Relaxed structures: R-3m GeSb2Te4(0001) on Pnma YScO3(110)

7 cells of GeSb2Te4(0001) on 2 of YScO3(110), with [5-4-10] along [001]; the film is strained by −0.2% and −3.9% in the plane and +2.3% along its normal. The learned potential PET-MAD placed the film on the substrate, for up to three pairs of terminations. DFT then relaxed up to 6 Å on each side of the interface, with the rest of the substrate held and the rest of the film rigid, and the same atoms of each slab alone.

The interface (14 Ge, 96 O, 28 Sb, 32 Sc, 56 Te and 32 Y atoms), relaxed in r2SCAN+rVV10:
258
Lattice="-10.8338 0 0 -5.4169 -9.7409 0 0 0 60.48" pbc="T T F"
Y -10.9 -9.234 7.283
Y -5.483 -9.234 7.283
O -12.98 -9.452 7.45
O -7.563 -9.452 7.45
O -9.964 -1.461 7.37
O -4.547 -1.461 7.37
O -11.555 -7.115 7.784
O -6.138 -7.115 7.784
Sc -13.368 -7.654 8.451
Sc -7.951 -7.654 8.451
Sc -10.744 -2.869 8.481
Sc -5.327 -2.869 8.481
O -15.152 -8.819 9.04
O -9.735 -8.819 9.04
O -8.781 -5.993 9.236
O -3.364 -5.993 9.236
Y -8.34 -0.958 9.158
Y -2.923 -0.958 9.158
O -11.68 -4.328 9.564
O -6.263 -4.328 9.564
O -9.17 -3.018 9.616
O -3.753 -3.018 9.616
O -11.589 -1.462 9.677
O -6.172 -1.462 9.677
Y -10.835 -6.389 9.769
Y -5.418 -6.389 9.769
O -12.514 -8.376 10.107
O -7.097 -8.376 10.107
Sc -8.068 -4.561 10.538
Sc -2.651 -4.561 10.538
Sc -10.834 -9.437 10.755
Sc -5.417 -9.437 10.755
O -9.188 -0.772 11.256
O -3.771 -0.772 11.256
Y -10.721 -2.823 11.541
Y -5.304 -2.823 11.541
O -10.143 -7.656 11.58
O -4.726 -7.656 11.58
O -12.497 -6.005 11.758
O -7.08 -6.005 11.758
O -9.735 -4.797 11.868
O -4.318 -4.797 11.868
Y -13.441 -7.997 12.13
Y -8.024 -7.997 12.13
O -7.421 -3.138 12.064
O -2.004 -3.138 12.064
O -6.468 -0.264 12.401
O -1.051 -0.264 12.401
Sc -10.834 -6.229 12.958
Sc -5.417 -6.229 12.958
Sc -8.125 -1.359 12.958
Sc -2.708 -1.359 12.958
O -9.809 -2.436 13.539
O -4.392 -2.436 13.539
Y -8.228 -4.419 13.821
Y -2.811 -4.419 13.821
O -14.244 -9.312 13.852
O -8.827 -9.312 13.852
O -11.859 -7.69 14.068
O -6.442 -7.69 14.068
O -9.151 -6.445 14.163
O -3.734 -6.445 14.163
Y -10.936 -9.716 14.41
Y -5.519 -9.716 14.41
O -11.536 -4.824 14.379
O -6.119 -4.824 14.379
O -7.1 -1.958 14.692
O -1.683 -1.958 14.692
Sc -13.542 -7.906 15.272
Sc -8.125 -7.906 15.272
Sc -10.834 -3.035 15.272
Sc -5.417 -3.035 15.272
O -9.151 -4.112 15.853
O -3.734 -4.112 15.853
Y -10.731 -6.095 16.135
Y -5.314 -6.095 16.135
O -10.132 -1.247 16.165
O -4.715 -1.247 16.165
O -12.517 -9.366 16.382
O -7.1 -9.366 16.382
O -15.225 -8.121 16.477
O -9.809 -8.121 16.477
O -12.84 -6.5 16.693
O -7.423 -6.5 16.693
Y -8.023 -1.652 16.724
Y -2.606 -1.652 16.724
O -11.859 -3.635 17.006
O -6.442 -3.635 17.006
Sc -10.834 -9.582 17.586
Sc -5.417 -9.582 17.586
Sc -8.125 -4.712 17.586
Sc -2.708 -4.712 17.586
O -9.808 -5.789 18.167
O -4.392 -5.789 18.167
Y -13.645 -7.772 18.449
Y -8.228 -7.772 18.449
O -8.827 -2.924 18.479
O -3.41 -2.924 18.479
O -6.442 -1.302 18.696
O -1.025 -1.302 18.696
O -9.151 -0.057 18.79
O -3.734 -0.057 18.79
O -11.536 -8.176 19.007
O -6.119 -8.176 19.007
Y -10.936 -3.328 19.038
Y -5.519 -3.328 19.038
O -12.517 -5.311 19.32
O -7.1 -5.311 19.32
Sc -10.834 -6.388 19.9
Sc -5.417 -6.388 19.9
Sc -8.125 -1.518 19.9
Sc -2.708 -1.518 19.9
O -14.601 -7.487 20.458
O -9.176 -7.475 20.468
Y -10.733 -9.48 20.736
Y -5.309 -9.501 20.717
O -10.124 -4.621 20.813
O -4.709 -4.604 20.801
O -7.027 -2.951 21.003
O -12.44 -2.949 20.999
O -9.786 -1.756 21.103
O -4.369 -1.734 21.115
Y -13.427 -4.929 21.323
Y -8.001 -4.927 21.338
O -7.43 -0.095 21.269
O -2.014 -0.09 21.269
O -11.896 -6.99 21.592
O -6.49 -6.952 21.599
Sc -13.549 -8.062 22.106
Sc -8.111 -8.064 22.09
Sc -10.777 -3.201 22.331
Sc -5.349 -3.189 22.327
O -15.211 -9.133 22.738
O -9.797 -9.093 22.778
Y -8.132 -1.37 23.069
Y -2.701 -1.349 23.096
O -14.275 -6.28 23.168
O -11.882 -4.747 23.239
O -6.45 -4.744 23.236
O -8.845 -6.365 23.324
O -8.952 -3.462 23.273
O -3.543 -3.416 23.3
O -11.485 -1.77 23.641
O -6.086 -1.775 23.637
Y -11.058 -6.805 23.679
Y -5.595 -6.799 23.683
O -12.448 -8.698 23.793
O -6.975 -8.69 23.772
Sc -13.454 -4.876 24.379
Sc -7.987 -4.853 24.414
Sc -10.659 -0.092 24.415
Sc -5.278 -0.114 24.428
O -8.85 -0.678 25.061
O -3.453 -0.611 25.06
Y -8.274 -8.159 25.409
O -10.38 -8.031 25.43
O -4.793 -8.038 25.368
O -12.675 -6.277 25.506
O -7.167 -6.248 25.519
Y -13.556 -8.313 25.606
Te -10.817 -5.556 28.02
Te -11.59 -9.702 28.058
Te -6.95 -4.128 28.062
Te -3.092 -2.726 28.11
Te -10.059 -1.329 28.064
Te -3.914 -6.877 28.279
Te -7.655 -8.315 28.428
Sb -11.541 -3.237 29.748
Sb -7.679 -1.831 29.708
Sb -12.336 -7.356 29.849
Sb -8.53 -5.881 29.874
Sb -5.261 -8.82 30.034
Sb -4.581 -4.519 29.95
Sb -3.793 -0.453 29.993
Te -9.968 -7.883 31.947
Te -13.084 -5.108 31.899
Te -1.494 -0.957 31.916
Te -13.806 -9.272 31.966
Te -6.118 -6.496 31.96
Te -9.228 -3.692 31.952
Te -5.384 -2.322 31.964
Ge -7.621 -8.371 33.647
Ge -14.586 -6.98 33.647
Ge -10.716 -5.588 33.647
Ge -6.847 -4.197 33.647
Ge -2.978 -2.805 33.647
Ge -9.943 -1.414 33.647
Ge -6.074 -0.022 33.647
Te -5.29 -8.838 35.368
Te -12.254 -7.447 35.368
Te -8.385 -6.055 35.368
Te -4.516 -4.664 35.368
Te -11.48 -3.272 35.368
Te -7.611 -1.881 35.368
Te -3.742 -0.489 35.368
Sb -13.797 -9.313 37.418
Sb -9.928 -7.922 37.418
Sb -6.059 -6.53 37.418
Sb -13.023 -5.139 37.418
Sb -9.154 -3.747 37.418
Sb -5.285 -2.355 37.418
Sb -1.416 -0.964 37.418
Te -7.588 -8.392 39.153
Te -14.552 -7 39.153
Te -10.683 -5.609 39.153
Te -6.814 -4.217 39.153
Te -2.945 -2.826 39.153
Te -9.909 -1.434 39.153
Te -6.04 -0.043 39.153
Te -5.334 -8.81 42.197
Te -12.299 -7.419 42.197
Te -8.429 -6.027 42.197
Te -4.56 -4.636 42.197
Te -11.525 -3.244 42.197
Te -7.655 -1.853 42.197
Te -3.786 -0.461 42.197
Sb -13.827 -9.284 43.935
Sb -9.958 -7.892 43.935
Sb -6.089 -6.501 43.935
Sb -13.053 -5.109 43.935
Sb -9.184 -3.717 43.935
Sb -5.315 -2.326 43.935
Sb -1.446 -0.934 43.935
Te -7.634 -8.361 45.986
Te -14.598 -6.97 45.986
Te -10.729 -5.578 45.986
Te -6.86 -4.187 45.986
Te -2.991 -2.795 45.986
Te -9.955 -1.404 45.986
Te -6.086 -0.012 45.986
Ge -5.3 -8.835 47.709
Ge -12.264 -7.444 47.709
Ge -8.395 -6.052 47.709
Ge -4.526 -4.66 47.709
Ge -11.49 -3.269 47.709
Ge -7.621 -1.877 47.709
Ge -3.752 -0.486 47.709
Te -13.774 -9.317 49.396
Te -9.905 -7.926 49.396
Te -6.036 -6.534 49.396
Te -13 -5.143 49.396
Te -9.131 -3.751 49.396
Te -5.262 -2.36 49.396
Te -1.393 -0.968 49.396
Sb -7.551 -8.416 51.452
Sb -14.516 -7.024 51.452
Sb -10.647 -5.633 51.452
Sb -6.777 -4.241 51.452
Sb -2.908 -2.85 51.452
Sb -9.873 -1.458 51.452
Sb -6.003 -0.067 51.452
Te -5.202 -8.893 53.187
Te -12.167 -7.502 53.187
Te -8.297 -6.11 53.187
Te -4.428 -4.719 53.187
Te -11.393 -3.327 53.187
Te -7.523 -1.936 53.187
Te -3.654 -0.544 53.187

The strained slab of R-3m GeSb2Te4(0001) alone (14 Ge, 28 Sb and 56 Te atoms), relaxed in r2SCAN+rVV10:
98
Lattice="-10.8338 0 0 -5.4169 -9.7409 0 0 0 38.4" pbc="T T F"
Te -11.56 -9.693 6.689
Te -7.691 -8.3 6.691
Te -14.655 -6.906 6.689
Te -10.783 -5.517 6.688
Te -6.917 -4.125 6.691
Te -3.047 -2.735 6.69
Te -10.014 -1.339 6.69
Sb -5.335 -8.775 8.428
Sb -12.3 -7.387 8.426
Sb -8.431 -5.995 8.428
Sb -4.562 -4.604 8.427
Sb -11.527 -3.213 8.427
Sb -7.66 -1.82 8.426
Sb -3.787 -0.431 8.426
Te -13.826 -9.262 10.484
Te -9.956 -7.872 10.482
Te -6.087 -6.478 10.484
Te -13.052 -5.09 10.483
Te -9.185 -3.696 10.482
Te -5.316 -2.303 10.483
Te -1.442 -0.913 10.483
Ge -7.599 -8.363 12.172
Ge -14.563 -6.972 12.172
Ge -10.694 -5.58 12.172
Ge -6.825 -4.189 12.172
Ge -2.956 -2.797 12.172
Ge -9.92 -1.406 12.172
Ge -6.051 -0.014 12.172
Te -5.267 -8.83 13.893
Te -12.232 -7.439 13.893
Te -8.363 -6.047 13.893
Te -4.494 -4.656 13.893
Te -11.458 -3.264 13.893
Te -7.589 -1.873 13.893
Te -3.72 -0.481 13.893
Sb -13.775 -9.305 15.943
Sb -9.906 -7.914 15.943
Sb -6.036 -6.522 15.943
Sb -13.001 -5.13 15.943
Sb -9.132 -3.739 15.943
Sb -5.263 -2.347 15.943
Sb -1.393 -0.956 15.943
Te -7.565 -8.384 17.678
Te -14.53 -6.992 17.678
Te -10.661 -5.601 17.678
Te -6.791 -4.209 17.678
Te -2.922 -2.818 17.678
Te -9.887 -1.426 17.678
Te -6.018 -0.035 17.678
Te -5.312 -8.802 20.722
Te -12.276 -7.411 20.722
Te -8.407 -6.019 20.722
Te -4.538 -4.628 20.722
Te -11.502 -3.236 20.722
Te -7.633 -1.845 20.722
Te -3.764 -0.453 20.722
Sb -13.805 -9.276 22.46
Sb -9.936 -7.884 22.46
Sb -6.066 -6.492 22.46
Sb -13.031 -5.101 22.46
Sb -9.162 -3.709 22.46
Sb -5.293 -2.318 22.46
Sb -1.423 -0.926 22.46
Te -7.612 -8.353 24.511
Te -14.576 -6.962 24.511
Te -10.707 -5.57 24.511
Te -6.838 -4.179 24.511
Te -2.968 -2.787 24.511
Te -9.933 -1.396 24.511
Te -6.064 -0.004 24.511
Ge -5.277 -8.827 26.233
Ge -12.242 -7.436 26.233
Ge -8.373 -6.044 26.233
Ge -4.503 -4.652 26.233
Ge -11.468 -3.261 26.233
Ge -7.599 -1.869 26.233
Ge -3.73 -0.478 26.233
Te -13.752 -9.309 27.921
Te -9.883 -7.918 27.921
Te -6.013 -6.526 27.921
Te -12.978 -5.135 27.921
Te -9.109 -3.743 27.921
Te -5.24 -2.351 27.921
Te -1.37 -0.96 27.921
Sb -7.529 -8.408 29.976
Sb -14.493 -7.016 29.976
Sb -10.624 -5.625 29.976
Sb -6.755 -4.233 29.976
Sb -2.886 -2.842 29.976
Sb -9.85 -1.45 29.976
Sb -5.981 -0.059 29.976
Te -5.18 -8.885 31.712
Te -12.144 -7.494 31.712
Te -8.275 -6.102 31.712
Te -4.406 -4.711 31.712
Te -11.37 -3.319 31.712
Te -7.501 -1.927 31.712
Te -3.632 -0.536 31.712

The interface (14 Ge, 96 O, 28 Sb, 32 Sc, 56 Te and 32 Y atoms), relaxed in r2SCAN+rVV10:
258
Lattice="-10.8338 0 0 -5.4169 -9.7409 0 0 0 60.48" pbc="T T F"
O -10.13 -4.105 7.274
O -4.713 -4.105 7.274
Y -8.175 -4.501 7.84
Y -2.758 -4.501 7.84
O -7.39 -2.464 7.806
O -1.973 -2.464 7.806
O -12.35 -6.513 7.984
O -6.933 -6.513 7.984
Sc -10.997 -2.94 8.524
Sc -5.58 -2.94 8.524
Sc -13.678 -7.674 8.803
Sc -8.261 -7.674 8.803
O -14.912 -9.241 9.023
O -9.495 -9.241 9.023
O -9.041 -5.954 9.493
O -3.624 -5.954 9.493
Y -8.155 -1.246 9.505
Y -2.738 -1.246 9.505
O -11.982 -4.269 9.757
O -6.566 -4.269 9.757
Y -11.162 -6.281 9.918
Y -5.745 -6.281 9.918
O -9.281 -3.13 9.858
O -3.864 -3.13 9.858
O -11.468 -1.423 10.02
O -6.051 -1.423 10.02
O -12.437 -8.303 10.226
O -7.02 -8.303 10.226
Sc -10.714 -9.415 10.782
Sc -5.297 -9.415 10.782
Sc -8.237 -4.559 10.956
Sc -2.82 -4.559 10.956
O -9.135 -0.759 11.517
O -3.718 -0.759 11.517
O -10.085 -7.608 11.673
O -4.668 -7.608 11.673
Y -10.758 -2.71 11.751
Y -5.341 -2.71 11.751
O -12.532 -6.032 11.963
O -7.115 -6.032 11.963
O -9.825 -4.734 12.193
O -4.408 -4.734 12.193
Y -13.404 -8.085 12.334
Y -7.987 -8.085 12.334
O -7.456 -3.145 12.3
O -2.039 -3.145 12.3
O -6.439 -0.256 12.584
O -1.022 -0.256 12.584
Sc -10.834 -6.229 13.192
Sc -5.417 -6.229 13.192
Sc -8.125 -1.359 13.192
Sc -2.708 -1.359 13.192
O -9.809 -2.436 13.772
O -4.392 -2.436 13.772
O -14.244 -9.312 14.085
O -8.827 -9.312 14.085
Y -8.228 -4.419 14.054
Y -2.811 -4.419 14.054
O -11.859 -7.69 14.302
O -6.442 -7.69 14.302
O -9.151 -6.445 14.396
O -3.734 -6.445 14.396
Y -10.936 -9.716 14.643
Y -5.519 -9.716 14.643
O -11.536 -4.824 14.613
O -6.119 -4.824 14.613
O -7.1 -1.958 14.926
O -1.683 -1.958 14.926
Sc -13.542 -7.906 15.506
Sc -8.125 -7.906 15.506
Sc -10.834 -3.035 15.506
Sc -5.417 -3.035 15.506
O -9.151 -4.112 16.086
O -3.734 -4.112 16.086
Y -10.731 -6.095 16.368
Y -5.314 -6.095 16.368
O -10.132 -1.247 16.399
O -4.715 -1.247 16.399
O -12.517 -9.366 16.616
O -7.1 -9.366 16.616
O -15.225 -8.121 16.71
O -9.809 -8.121 16.71
O -12.84 -6.5 16.927
O -7.423 -6.5 16.927
Y -8.023 -1.652 16.957
Y -2.606 -1.652 16.957
O -11.859 -3.635 17.239
O -6.442 -3.635 17.239
Sc -10.834 -9.582 17.82
Sc -5.417 -9.582 17.82
Sc -8.125 -4.712 17.82
Sc -2.708 -4.712 17.82
O -9.808 -5.789 18.4
O -4.392 -5.789 18.4
Y -13.645 -7.772 18.682
Y -8.228 -7.772 18.682
O -8.827 -2.924 18.713
O -3.41 -2.924 18.713
O -6.442 -1.302 18.93
O -1.025 -1.302 18.93
O -9.151 -0.057 19.024
O -3.734 -0.057 19.024
O -11.536 -8.176 19.241
O -6.119 -8.176 19.241
Y -10.936 -3.328 19.271
Y -5.519 -3.328 19.271
O -12.517 -5.311 19.553
O -7.1 -5.311 19.553
Sc -10.834 -6.388 20.134
Sc -5.417 -6.388 20.134
Sc -8.125 -1.518 20.134
Sc -2.708 -1.518 20.134
O -14.563 -7.483 20.747
O -9.141 -7.479 20.748
Y -10.7 -9.397 20.999
Y -5.288 -9.399 21.003
O -10.164 -4.602 21.033
O -4.76 -4.603 21.03
O -7.131 -3.015 21.146
O -1.704 -3.006 21.151
O -9.827 -1.712 21.359
O -4.417 -1.716 21.353
Y -8.046 -5.056 21.562
Y -13.472 -5.04 21.565
O -7.384 -0.14 21.641
O -1.97 -0.138 21.642
O -11.837 -7.011 21.807
O -6.427 -7.001 21.81
Sc -10.938 -3.193 22.38
Sc -5.533 -3.182 22.368
Sc -13.423 -8.082 22.551
Sc -8.004 -8.089 22.559
O -15.152 -9.178 23.125
O -9.73 -9.192 23.113
O -14.169 -6.33 23.298
O -8.77 -6.339 23.307
O -11.992 -4.636 23.437
Y -3 -1.478 23.394
Y -8.442 -1.449 23.376
O -6.575 -4.632 23.456
O -3.848 -3.495 23.537
O -9.27 -3.469 23.586
Y -10.876 -6.531 23.819
Y -5.438 -6.52 23.813
O -11.699 -1.759 23.841
O -6.332 -1.785 23.859
O -12.207 -8.278 24.285
O -6.777 -8.261 24.29
Sc -5.522 -0.084 24.578
Sc -0.108 -0.07 24.605
Sc -8.302 -4.848 24.761
Sc -2.846 -4.812 24.76
O -4.15 -1.258 25.285
O -9.546 -1.236 25.322
O -10.121 -5.28 25.504
O -4.639 -5.295 25.502
Y -5.437 -3.266 25.459
Y -10.84 -3.196 25.516
O -2.023 -3.55 25.969
O -7.372 -3.807 26.086
Te -13.777 -9.407 28.131
Te -9.961 -8.061 28.142
Te -1.416 -1.04 28.084
Te -6.084 -6.607 28.173
Te -13.018 -5.33 28.227
Te -9.15 -3.79 28.291
Te -5.277 -2.445 28.452
Sb -5.34 -8.95 29.79
Sb -12.316 -7.567 29.894
Sb -8.403 -6.202 29.945
Sb -4.508 -4.844 30.032
Sb -11.476 -3.411 29.951
Sb -7.702 -1.926 30.035
Sb -3.74 -0.516 29.971
Te -7.642 -8.412 31.981
Te -14.619 -7.09 32.013
Te -10.778 -5.634 31.988
Te -6.917 -4.289 31.967
Te -3.064 -2.88 32.046
Te -10.031 -1.485 32.002
Te -6.076 -0.125 32.018
Ge -13.901 -9.352 33.706
Ge -10.032 -7.961 33.706
Ge -6.163 -6.569 33.706
Ge -13.127 -5.178 33.706
Ge -9.258 -3.786 33.706
Ge -5.389 -2.394 33.706
Ge -1.52 -1.003 33.706
Te -5.399 -8.885 35.428
Te -12.363 -7.494 35.428
Te -8.494 -6.102 35.428
Te -4.625 -4.711 35.428
Te -11.59 -3.319 35.428
Te -7.72 -1.927 35.428
Te -3.851 -0.536 35.428
Sb -7.725 -8.411 37.477
Sb -14.69 -7.019 37.477
Sb -10.82 -5.627 37.477
Sb -6.951 -4.236 37.477
Sb -3.082 -2.844 37.477
Sb -10.047 -1.453 37.477
Sb -6.177 -0.061 37.477
Te -13.935 -9.332 39.213
Te -10.066 -7.94 39.213
Te -6.196 -6.549 39.213
Te -13.161 -5.157 39.213
Te -9.292 -3.766 39.213
Te -5.423 -2.374 39.213
Te -1.553 -0.982 39.213
Te -5.354 -8.913 42.257
Te -12.319 -7.522 42.257
Te -8.45 -6.13 42.257
Te -4.581 -4.739 42.257
Te -11.545 -3.347 42.257
Te -7.676 -1.955 42.257
Te -3.807 -0.564 42.257
Sb -7.695 -8.44 43.995
Sb -14.66 -7.048 43.995
Sb -10.79 -5.657 43.995
Sb -6.921 -4.265 43.995
Sb -3.052 -2.874 43.995
Sb -10.017 -1.482 43.995
Sb -6.147 -0.091 43.995
Te -13.888 -9.362 46.045
Te -10.019 -7.971 46.045
Te -6.15 -6.579 46.045
Te -13.115 -5.188 46.045
Te -9.245 -3.796 46.045
Te -5.376 -2.404 46.045
Te -1.507 -1.013 46.045
Ge -5.389 -8.888 47.768
Ge -12.353 -7.497 47.768
Ge -8.484 -6.105 47.768
Ge -4.615 -4.714 47.768
Ge -11.58 -3.322 47.768
Ge -7.71 -1.931 47.768
Ge -3.841 -0.539 47.768
Te -7.748 -8.406 49.456
Te -14.713 -7.015 49.456
Te -10.843 -5.623 49.456
Te -6.974 -4.232 49.456
Te -3.105 -2.84 49.456
Te -10.07 -1.449 49.456
Te -6.2 -0.057 49.456
Sb -13.971 -9.308 51.511
Sb -10.102 -7.916 51.511
Sb -6.233 -6.525 51.511
Sb -13.197 -5.133 51.511
Sb -9.328 -3.741 51.511
Sb -5.459 -2.35 51.511
Sb -1.59 -0.958 51.511
Te -5.487 -8.83 53.246
Te -12.451 -7.439 53.246
Te -8.582 -6.047 53.246
Te -4.713 -4.656 53.246
Te -11.677 -3.264 53.246
Te -7.808 -1.873 53.246
Te -3.939 -0.481 53.246
